Relaxed crystal structures

RbNaAl2Se4 (C2), relaxed in r2SCAN+rVV10:
{"group": "C2", "cell": {"a": 8.578, "b": 10.462, "c": 6.13, "beta": 121.95}, "sites": [["Rb", "2a", 0, 0.365, 0], ["Na", "2b", 0, 0.6369, 0.5], ["Al", "2a", 0, 0.9759, 0], ["Al", "2b", 0, -0.01, 0.5], ["Se", "4c", 0.1872, 0.1021, 0.9002], ["Se", "4c", 0.8198, 0.8599, 0.6096]]}

RbCu2TaSe4 (I-4m2), relaxed in r2SCAN+rVV10:
{"group": "I-4m2", "cell": {"a": 18.033, "c": 5.674}, "sites": [["Rb", "8h", 0.3121, 0.8121, 0.25], ["Ta", "8i", 0.2221, 0, -0.0001], ["Cu", "8i", 0.2194, 0, 0.4971], ["Cu", "8g", 0.1099, 0.1099, 0], ["Se", "8i", 0.3287, 0, 0.249], ["Se", "8i", 0.11, 0, 0.246], ["Se", "16j", 0.2202, 0.1099, 0.7509]]}

RbKCuVSe4 (C2), relaxed in r2SCAN+rVV10:
{"group": "C2", "cell": {"a": 7.261, "b": 11.846, "c": 5.589, "beta": 112.59}, "sites": [["Rb", "2a", 0, 0.362, 0], ["K", "2b", 0, 0.6446, 0.5], ["Cu", "2a", 0, 1.004, 0], ["V", "2b", 0, 0.0067, 0.5], ["Se", "4c", 0.2007, 0.1171, 0.8374], ["Se", "4c", 0.8019, 0.8933, 0.6339]]}

RbKCuVSe4 (F222), relaxed in r2SCAN+rVV10:
{"group": "F222", "cell": {"a": 5.604, "b": 13.405, "c": 23.603}, "sites": [["Rb", "8g", 0, 0, 0.32], ["K", "8h", 0.25, 0.25, 0.4306], ["Cu", "4a", 0, 0, 0], ["Cu", "4d", 0.25, 0.25, 0.75], ["V", "4b", 0, 0, 0.5], ["V", "4c", 0.25, 0.25, 0.25], ["Se", "16k", 0.2659, 0.1007, 0.9443], ["Se", "16k", 0.9846, 0.1521, 0.807]]}

RbKCuVSe4 (F222), relaxed in r2SCAN:
{"group": "F222", "cell": {"a": 5.627, "b": 13.665, "c": 23.997}, "sites": [["Rb", "8g", 0, 0, 0.3203], ["K", "8h", 0.25, 0.25, 0.4303], ["Cu", "4a", 0, 0, 0], ["Cu", "4d", 0.25, 0.25, 0.75], ["V", "4b", 0, 0, 0.5], ["V", "4c", 0.25, 0.25, 0.25], ["Se", "16k", 0.2666, 0.0987, 0.9451], ["Se", "16k", 0.984, 0.1537, 0.806]]}

RbKBeSiSe4 (F222), relaxed in r2SCAN+rVV10:
{"group": "F222", "cell": {"a": 5.716, "b": 13.301, "c": 23.252}, "sites": [["Rb", "8g", 0, 0, 0.3188], ["K", "8h", 0.25, 0.25, 0.4323], ["Be", "4a", 0, 0, 0], ["Be", "4d", 0.25, 0.25, 0.75], ["Si", "4b", 0, 0, 0.5], ["Si", "4c", 0.25, 0.25, 0.25], ["Se", "16k", 0.2517, 0.0939, 0.9463], ["Se", "16k", -0.0016, 0.1599, 0.8056]]}

RbKCuTaSe4 (F222), relaxed in r2SCAN+rVV10:
{"group": "F222", "cell": {"a": 5.723, "b": 13.609, "c": 24.14}, "sites": [["Rb", "8g", 0, 0, 0.3207], ["K", "8h", 0.25, 0.25, 0.4301], ["Cu", "4a", 0, 0, 0], ["Cu", "4d", 0.25, 0.25, 0.75], ["Ta", "4b", 0, 0, 0.5], ["Ta", "4c", 0.25, 0.25, 0.25], ["Se", "16k", 0.2556, 0.1034, 0.9436], ["Se", "16k", 0.9948, 0.1491, 0.8076]]}

Rb2CuVSe4 (Fddd), relaxed in r2SCAN+rVV10:
{"group": "Fddd", "origin": 2, "cell": {"a": 5.62, "b": 13.631, "c": 23.961}, "sites": [["Rb", "16g", 0.125, 0.125, 0.445], ["Cu", "8a", 0.125, 0.125, 0.125], ["V", "8b", 0.125, 0.125, 0.625], ["Se", "32h", 0.1096, 0.2776, 0.9305]]}

RbKCuVSe4 (C2/c), relaxed in r2SCAN+rVV10:
{"group": "C2/c", "cell": {"a": 5.609, "b": 23.6, "c": 7.294, "beta": 113.41}, "sites": [["Rb", "4e", 0, 0.445, 0.25], ["K", "4e", 0, 0.8054, 0.25], ["Cu", "4e", 0, 0.1286, 0.25], ["V", "4e", 0, 0.6281, 0.25], ["Se", "8f", 0.8374, 0.0717, 0.4476], ["Se", "8f", 0.3704, 0.1843, 0.4502]]}

RbKCuVSe4 (P2/c), relaxed in r2SCAN+rVV10:
{"group": "P2/c", "cell": {"a": 5.644, "b": 13.03, "c": 8.119, "beta": 133.79}, "sites": [["Rb", "2a", 0, 0, 0], ["K", "2b", 0.5, 0.5, 0], ["Cu", "2e", 0, 0.2553, 0.25], ["V", "2f", 0.5, 0.2555, 0.25], ["Se", "4g", 0.9657, 0.3546, 0.4822], ["Se", "4g", 0.5017, 0.1569, 0.0165]]}
